Relaxed structures from a DFT study of the gas-phase protolysis WOCl4 + HCOOH → WO(HCOO)Cl3 + HCl

They can include metastable forms and fragments. Learned potentials proposed many of the starting structures.

A free molecule (1 C, 3 Cl, 1 H, 3 O and 1 W atoms, singlet), relaxed in ωB97X-D3(BJ):
9
pbc="F F F"
W 0.633 0.684 -0.184
Cl 1.321 -0.853 -1.732
Cl 0.198 2.193 -1.799
Cl -0.684 1.819 1.301
O 2.121 1.105 0.428
O -1.406 -0.58 -0.417
C -0.943 -1.27 0.496
H -1.46 -2.146 0.924
O 0.219 -0.952 0.984

The reactants' complex (1 C, 4 Cl, 2 H, 3 O and 1 W atoms, singlet), relaxed in ωB97X-D3(BJ):
11
pbc="F F F"
W -0.002 0.153 1.469
Cl 2.275 0.038 1.484
Cl -2.161 0.239 0.669
Cl 0.038 2.416 1.648
Cl 0.019 -2.074 0.658
O -0.313 -0.233 3.055
O 0.433 0.687 -0.786
C 0.167 0.255 -1.897
H 0.366 0.851 -2.804
O -0.361 -0.908 -2.166
H -0.46 -1.426 -1.33
